Relaxed surfaces of VAl3 (I4/mmm)

Miller indices refer to the conventional cell with roughly a = 3.7 Å, c = 8.3 Å. A slab's termination, or an adsorbate's site, needn't be the most stable one. Unless it was free, the lattice is the bulk crystal's, which may come from another functional.

A (112) slab (21 Al and 7 V atoms), relaxed in r2SCAN+rVV10:
28
Lattice="4.8906 0 0 0 5.2878 0 0 0 27.9055" pbc="T T F"
Al 1.425 0 7.102
Al 3.891 1.364 7.218
Al 3.891 3.924 7.218
V 1.366 2.644 7.391
V 4.87 0 9.497
Al 2.414 1.315 9.463
Al 4.827 2.644 9.517
Al 2.414 3.973 9.463
Al 3.446 0 11.709
Al 1.01 1.324 11.721
V 3.451 2.644 11.747
Al 1.01 3.964 11.721
V 2.032 0 13.953
Al 4.477 1.322 13.953
Al 2.032 2.644 13.953
Al 4.477 3.966 13.953
Al 0.617 0 16.196
Al 3.054 1.324 16.184
V 0.613 2.644 16.159
Al 3.054 3.964 16.184
V 4.085 0 18.409
Al 1.65 1.315 18.442
Al 4.127 2.644 18.388
Al 1.65 3.973 18.442
V 2.698 2.644 20.514
Al 0.173 1.364 20.688
Al 0.173 3.924 20.688
Al 2.639 0 20.803

A (110) slab (36 Al and 12 V atoms), relaxed in r2SCAN+rVV10:
48
Lattice="5.2878 0 0 0 8.2286 0 0 0 30.4235" pbc="T T F"
Al 1.322 6.171 7.392
Al 3.966 6.171 7.392
Al 2.644 0.052 8.499
Al 0 4.062 8.499
V 2.644 4.225 8.706
V 0 8.118 8.706
Al 1.322 2.057 9.761
Al 3.966 2.057 9.761
Al 1.322 6.171 9.983
Al 3.966 6.171 9.983
Al 0 0.025 11.263
V 0 4.115 11.272
Al 2.644 4.089 11.263
V 2.644 8.228 11.272
Al 1.322 2.057 12.519
Al 3.966 2.057 12.519
Al 1.322 6.171 12.594
Al 3.966 6.171 12.594
V 0 0.001 13.899
Al 2.644 0.01 13.888
Al 0 4.105 13.888
V 2.644 4.113 13.899
Al 1.322 2.057 15.192
Al 3.966 2.057 15.192
Al 1.322 6.171 15.231
Al 3.966 6.171 15.231
V 0 4.115 16.525
Al 2.644 4.124 16.536
Al 0 8.219 16.536
V 2.644 8.227 16.525
Al 1.322 2.057 17.83
Al 3.966 2.057 17.83
Al 1.322 6.171 17.904
Al 3.966 6.171 17.904
V 0 0.001 19.152
Al 0 4.14 19.161
V 2.644 4.113 19.152
Al 2.644 8.203 19.161
Al 1.322 2.057 20.44
Al 3.966 2.057 20.44
Al 1.322 6.171 20.663
Al 3.966 6.171 20.663
V 2.644 0.11 21.717
V 0 4.004 21.717
Al 2.644 4.167 21.924
Al 0 8.176 21.924
Al 1.322 2.057 23.032
Al 3.966 2.057 23.032

A (111) slab (54 Al and 18 V atoms), relaxed in r2SCAN+rVV10:
72
Lattice="5.2878 0 0 0 17.2859 0 0 0 25.8873" pbc="T T F"
Al 0 3.812 7.206
V 2.644 3.8 7.456
Al 1.368 1.53 7.905
Al 3.92 1.53 7.905
Al 1.326 10.077 7.952
Al 3.962 10.077 7.952
Al 2.644 7.743 8.436
Al 0 16.449 8.377
V 0 7.82 8.665
V 2.644 16.467 8.675
Al 1.317 5.461 9.058
Al 3.971 5.461 9.058
Al 1.367 14.16 9.06
Al 3.921 14.16 9.06
Al 0 11.826 9.601
V 2.644 11.683 9.749
V 0 3.048 9.856
Al 2.644 3.079 9.87
Al 1.314 0.719 10.431
Al 3.974 0.719 10.431
Al 1.317 9.357 10.439
Al 3.971 9.357 10.439
Al 0 6.969 11.075
V 2.644 7.01 11.108
Al 2.644 15.63 11.069
V 0 15.66 11.056
Al 1.314 13.295 11.627
Al 3.974 13.295 11.627
Al 1.326 4.661 11.691
Al 3.962 4.661 11.691
Al 0 2.298 12.339
V 2.644 2.304 12.346
Al 2.644 10.948 12.283
V 0 10.959 12.28
Al 1.325 8.579 12.944
Al 3.963 8.579 12.944
Al 1.327 17.222 12.944
Al 3.961 17.222 12.944
Al 0 14.861 13.549
V 2.644 14.855 13.541
V 0 6.2 13.607
Al 2.644 6.211 13.605
Al 1.326 12.498 14.196
Al 3.962 12.498 14.196
Al 1.314 3.864 14.26
Al 3.974 3.864 14.26
V 0 1.499 14.831
Al 2.644 1.529 14.818
V 2.644 10.149 14.779
Al 0 10.189 14.812
Al 1.317 7.802 15.448
Al 3.971 7.802 15.448
Al 1.314 16.44 15.456
Al 3.974 16.44 15.456
V 0 14.111 16.032
Al 2.644 14.08 16.017
V 2.644 5.476 16.138
Al 0 5.333 16.286
Al 1.367 2.999 16.828
Al 3.921 2.999 16.828
Al 1.317 11.698 16.829
Al 3.971 11.698 16.829
V 2.644 0.692 17.212
V 0 9.339 17.222
Al 0 0.71 17.511
Al 2.644 9.416 17.451
Al 1.326 7.082 17.936
Al 3.962 7.082 17.936
Al 1.368 15.629 17.982
Al 3.92 15.629 17.982
V 2.644 13.359 18.431
Al 0 13.347 18.681

A (101) slab (30 Al and 10 V atoms), relaxed in r2SCAN+rVV10:
40
Lattice="4.8906 0 0 -2.0319 6.9102 0 0 0 31.5806" pbc="T T F"
Al 1.467 5.456 7.398
Al 2.522 3.054 8.074
Al -1.026 6.453 8.079
V 3.384 0.593 9.038
V -0.036 4.087 9.077
Al 0.945 1.637 9.677
Al 2.421 5.061 9.853
Al 3.419 2.619 10.657
Al -0.057 6.105 10.688
Al 4.462 0.204 11.515
Al 0.991 3.607 11.523
V 2.018 1.19 12.4
V 3.45 4.642 12.404
Al -0.429 2.198 13.234
Al 1.012 5.653 13.223
Al 2.019 3.211 14.084
Al -1.44 6.666 14.084
Al 3.043 0.761 14.939
Al -0.416 4.222 14.936
V 0.603 1.774 15.79
V 2.032 5.229 15.79
Al 3.053 2.787 16.641
Al -0.411 6.236 16.645
Al 4.077 0.337 17.497
Al 0.614 3.792 17.496
Al 1.634 1.35 18.347
Al 3.052 4.805 18.358
V 4.077 2.358 19.181
V 0.614 5.816 19.176
Al 1.634 3.344 20.066
Al -1.818 6.851 20.058
Al 2.677 0.929 20.924
Al -0.77 4.353 20.893
Al 1.642 5.397 21.728
Al 0.26 1.911 21.904
V 2.712 2.955 22.543
V -0.791 6.371 22.504
Al 3.573 0.494 23.506
Al 0.199 4.005 23.502
Al 2.597 5.002 24.183
